Relaxed structures: Pnma SnS(100) on P4mm BaTiO3(210)

2 cells of SnS(100) on 1 of BaTiO3(210), with [010] along [001]; the film is strained by +1.9% and +0.4% in the plane and −0.7% along its normal. The learned potential PET-MAD placed the film on the substrate, for up to three pairs of terminations. DFT then relaxed up to 6 Å on each side of the interface, with the rest of the substrate held and the rest of the film rigid, and the same atoms of each slab alone.

The interface (11 Ba, 33 O, 16 S, 16 Sn and 11 Ti atoms), relaxed in r2SCAN+rVV10:
87
Lattice="4.0379 0 0 0 8.891 0 0 0 56" pbc="T T F"
O 3.878 2.6 7.453
Ti 2.057 2.871 7.885
O 1.995 7.292 7.896
Ba 4.03 8.812 8.534
O 1.975 4.438 8.632
O 1.952 1.781 9.287
Ti 2.083 6.333 9.341
O 3.945 6.262 9.567
O 1.95 8.058 10.444
Ba 0.004 3.646 10.474
O 3.93 0.906 11.237
Ti 2.094 0.82 11.375
O 1.968 5.273 11.388
O 1.96 2.625 12.16
Ba 0.011 7.054 12.156
O 1.974 0 13.088
Ti 2.087 4.446 13.088
O 3.953 4.446 13.088
Ba 0.013 1.778 13.977
O 1.974 6.224 13.977
O 1.974 3.556 14.866
Ti 2.087 8.002 14.866
O 3.953 8.002 14.866
O 1.974 0.889 15.755
Ba 0.013 5.335 15.755
Ti 2.087 2.667 16.644
O 3.953 2.667 16.644
O 1.974 7.113 16.644
Ba 0.013 0 17.534
O 1.974 4.446 17.534
O 1.974 1.778 18.423
Ti 2.087 6.224 18.423
O 3.953 6.224 18.423
Ba 0.013 3.556 19.312
O 1.974 8.002 19.312
Ti 2.087 0.889 20.201
O 3.953 0.889 20.201
O 1.974 5.335 20.201
O 1.97 2.693 21.096
Ba 0.01 7.14 21.108
O 1.969 0.038 21.945
Ti 2.107 4.479 21.941
O 3.94 4.448 22.018
Ba 0.009 1.729 22.837
O 1.952 6.188 22.866
O 3.952 7.972 23.746
O 1.974 3.542 23.787
Ti 2.055 7.921 23.815
O 1.937 0.819 24.765
Ba 0.014 5.309 24.831
Ti 2.088 2.686 25.395
O 3.933 2.483 25.529
O 1.97 7.136 25.457
Ba 4.01 8.777 26.347
O 1.919 4.128 26.512
Sn 1.956 5.116 28.419
Sn 1.973 1.021 29.16
S 3.977 3.543 29.151
S 3.987 8.222 29.442
S 1.963 5.822 31.504
S 1.962 1.629 31.553
Sn 3.979 3.414 31.781
Sn 3.983 7.427 32.007
Sn 1.966 4.328 34.49
Sn 1.966 8.773 34.49
S 3.981 1.575 34.838
S 3.981 6.02 34.838
S 1.962 3.796 37.071
S 1.962 8.242 37.071
Sn 3.982 2.102 37.419
Sn 3.982 6.548 37.419
Sn 1.957 0.976 40.035
Sn 1.957 5.422 40.035
S 3.979 3.732 40.388
S 3.979 8.177 40.388
S 1.96 1.51 42.612
S 1.96 5.956 42.612
Sn 3.979 3.201 42.967
Sn 3.979 7.647 42.967
Sn 1.958 4.28 45.63
Sn 1.958 8.726 45.63
S 3.975 1.544 45.968
S 3.975 5.99 45.968
S 1.96 3.757 48.173
S 1.96 8.203 48.173
Sn 3.977 2.035 48.521
Sn 3.977 6.48 48.521

The slab of P4mm BaTiO3(210) alone (11 Ba, 33 O and 11 Ti atoms), relaxed in r2SCAN+rVV10:
55
Lattice="4.0379 0 0 0 8.891 0 0 0 32" pbc="T T F"
O 3.878 2.6 6.548
Ti 2.057 2.871 6.979
O 1.995 7.292 6.991
Ba 4.03 8.812 7.628
O 1.975 4.438 7.726
O 1.952 1.781 8.381
Ti 2.083 6.333 8.436
O 3.945 6.262 8.661
O 1.95 8.058 9.539
Ba 0.004 3.646 9.568
O 3.93 0.906 10.332
Ti 2.094 0.82 10.469
O 1.968 5.273 10.482
O 1.96 2.625 11.255
Ba 0.011 7.054 11.25
O 1.974 0 12.182
Ti 2.087 4.446 12.182
O 3.953 4.446 12.182
Ba 0.013 1.778 13.072
O 1.974 6.224 13.072
O 1.974 3.556 13.961
Ti 2.087 8.002 13.961
O 3.953 8.002 13.961
O 1.974 0.889 14.85
Ba 0.013 5.335 14.85
Ti 2.087 2.667 15.739
O 3.953 2.667 15.739
O 1.974 7.113 15.739
Ba 0.013 0 16.628
O 1.974 4.446 16.628
O 1.974 1.778 17.517
Ti 2.087 6.224 17.517
O 3.953 6.224 17.517
Ba 0.013 3.556 18.406
O 1.974 8.002 18.406
Ti 2.087 0.889 19.295
O 3.953 0.889 19.295
O 1.974 5.335 19.295
O 1.972 2.682 20.176
Ba 0.013 7.131 20.204
Ti 2.115 4.475 21.043
O 1.975 0.027 21.058
O 3.939 4.454 21.096
Ba 0.004 1.733 21.916
O 1.959 6.195 21.982
O 1.971 3.538 22.816
Ti 2.047 7.902 22.907
O 3.968 7.966 22.873
O 1.962 0.785 23.875
Ba 0.008 5.304 24.035
Ti 2.038 2.748 24.46
O 3.977 2.433 24.621
O 1.978 7.178 24.611
Ba 4.016 8.836 25.323
O 1.963 4.132 25.497

The strained slab of Pnma SnS(100) alone (16 S and 16 Sn atoms), relaxed in r2SCAN+rVV10:
32
Lattice="4.0379 0 0 0 8.891 0 0 0 33.6" pbc="T T F"
Sn 1.97 1.013 7.017
Sn 1.971 5.458 7.017
S 3.99 3.741 7.366
S 3.989 8.186 7.366
S 1.97 1.509 9.557
S 1.97 5.954 9.557
Sn 3.99 3.229 9.914
Sn 3.99 7.674 9.914
Sn 1.978 4.306 12.566
Sn 1.978 8.752 12.566
S 3.994 1.554 12.914
S 3.994 5.999 12.914
S 1.974 3.775 15.148
S 1.974 8.22 15.148
Sn 3.994 2.081 15.495
Sn 3.994 6.527 15.495
Sn 1.969 0.955 18.112
Sn 1.969 5.401 18.112
S 3.991 3.71 18.465
S 3.991 8.156 18.465
S 1.973 1.489 20.689
S 1.973 5.934 20.689
Sn 3.991 3.18 21.044
Sn 3.991 7.625 21.044
Sn 1.97 4.259 23.707
Sn 1.97 8.704 23.707
S 3.988 1.523 24.045
S 3.988 5.968 24.045
S 1.972 3.736 26.25
S 1.972 8.182 26.25
Sn 3.99 2.013 26.598
Sn 3.99 6.459 26.598

The interface (11 Ba, 33 O, 16 S, 16 Sn and 11 Ti atoms), relaxed in r2SCAN+rVV10:
87
Lattice="4.0379 0 0 0 8.891 0 0 0 53.76" pbc="T T F"
O 1.963 1.147 6.568
Ba 4.011 5.435 6.701
O 3.969 2.899 7.357
O 1.975 7.042 7.422
Ti 2.055 2.573 7.545
Ba 0.012 0.02 8
O 1.955 4.552 8.156
Ti 2.047 6.312 9.132
O 1.974 1.81 9.207
O 3.962 6.265 9.164
O 1.954 8.04 10.05
Ba 0.009 3.605 10.102
O 3.939 0.886 10.93
Ti 2.115 0.859 10.968
O 1.971 5.321 10.969
O 1.974 2.667 11.839
Ba 0.013 7.113 11.839
O 1.974 0 12.728
Ti 2.087 4.446 12.728
O 3.953 4.446 12.728
Ba 0.013 1.778 13.617
O 1.974 6.224 13.617
O 1.974 3.556 14.506
Ti 2.087 8.002 14.506
O 3.953 8.002 14.506
O 1.974 0.889 15.395
Ba 0.013 5.335 15.395
Ti 2.087 2.667 16.285
O 3.953 2.667 16.285
O 1.974 7.113 16.285
Ba 0.013 0 17.174
O 1.974 4.446 17.174
O 1.974 1.778 18.063
Ti 2.087 6.224 18.063
O 3.953 6.224 18.063
Ba 0.013 3.556 18.952
O 1.974 8.002 18.952
Ti 2.087 0.889 19.841
O 3.953 0.889 19.841
O 1.974 5.335 19.841
Ba 0.014 7.144 20.74
O 1.969 2.693 20.759
O 1.966 0.029 21.569
Ti 2.1 4.5 21.589
O 3.932 4.448 21.659
Ba 0.019 1.731 22.454
O 1.952 6.194 22.501
O 3.929 7.975 23.323
O 1.94 3.613 23.517
Ti 2.117 7.963 23.461
O 1.963 0.887 24.244
Ba 4.028 5.416 24.425
Ti 2.111 2.514 24.96
O 1.969 7.062 25.077
O 3.9 2.737 25.161
Sn 1.912 7.882 27.086
S 3.923 6.177 27.661
Sn 1.847 3.276 27.808
S 3.882 1.686 28.179
S 1.883 4.145 30.101
S 1.88 8.299 30.223
Sn 3.913 5.946 30.299
Sn 3.898 1.027 30.726
Sn 1.876 2.349 33.152
Sn 1.876 6.795 33.152
S 3.891 4.042 33.5
S 3.891 8.488 33.5
S 1.872 1.818 35.733
S 1.872 6.263 35.733
Sn 3.892 0.124 36.081
Sn 3.892 4.569 36.081
Sn 1.867 3.443 38.698
Sn 1.867 7.889 38.698
S 3.889 1.753 39.051
S 3.889 6.199 39.051
S 1.871 3.977 41.275
S 1.871 8.423 41.275
Sn 3.889 1.223 41.63
Sn 3.889 5.668 41.63
Sn 1.867 2.302 44.292
Sn 1.867 6.747 44.292
S 3.885 4.011 44.631
S 3.885 8.457 44.631
S 1.869 1.779 46.836
S 1.869 6.225 46.836
Sn 3.887 0.056 47.183
Sn 3.887 4.502 47.183

The slab of P4mm BaTiO3(210) alone (11 Ba, 33 O and 11 Ti atoms), relaxed in r2SCAN+rVV10:
55
Lattice="4.0379 0 0 0 8.891 0 0 0 32" pbc="T T F"
O 1.963 1.147 6.551
Ba 4.011 5.435 6.683
O 3.969 2.899 7.339
O 1.975 7.042 7.405
Ti 2.055 2.573 7.528
Ba 0.012 0.02 7.982
O 1.955 4.552 8.138
Ti 2.047 6.312 9.114
O 3.962 6.265 9.146
O 1.974 1.81 9.19
O 1.954 8.04 10.032
Ba 0.009 3.605 10.085
O 3.939 0.886 10.912
Ti 2.115 0.859 10.951
O 1.971 5.321 10.951
O 1.974 2.667 11.821
Ba 0.013 7.113 11.821
O 1.974 0 12.71
Ti 2.087 4.446 12.71
O 3.953 4.446 12.71
Ba 0.013 1.778 13.6
O 1.974 6.224 13.6
O 1.974 3.556 14.489
Ti 2.087 8.002 14.489
O 3.953 8.002 14.489
O 1.974 0.889 15.378
Ba 0.013 5.335 15.378
Ti 2.087 2.667 16.267
O 3.953 2.667 16.267
O 1.974 7.113 16.267
Ba 0.013 0 17.156
O 1.974 4.446 17.156
O 1.974 1.778 18.045
Ti 2.087 6.224 18.045
O 3.953 6.224 18.045
Ba 0.013 3.556 18.934
O 1.974 8.002 18.934
Ti 2.087 0.889 19.823
O 3.953 0.889 19.823
O 1.974 5.335 19.823
O 1.963 2.713 20.755
Ba 0.009 7.174 20.751
O 1.968 0.068 21.524
Ti 2.092 4.509 21.534
O 3.936 4.429 21.673
Ba 0.006 1.694 22.441
O 1.955 6.172 22.466
O 3.951 7.966 23.339
O 1.953 3.555 23.62
Ti 2.08 7.894 23.567
O 1.979 0.908 24.284
Ba 4.028 5.412 24.364
Ti 2.062 2.474 25.033
O 1.998 6.937 25.011
O 3.869 2.76 25.463
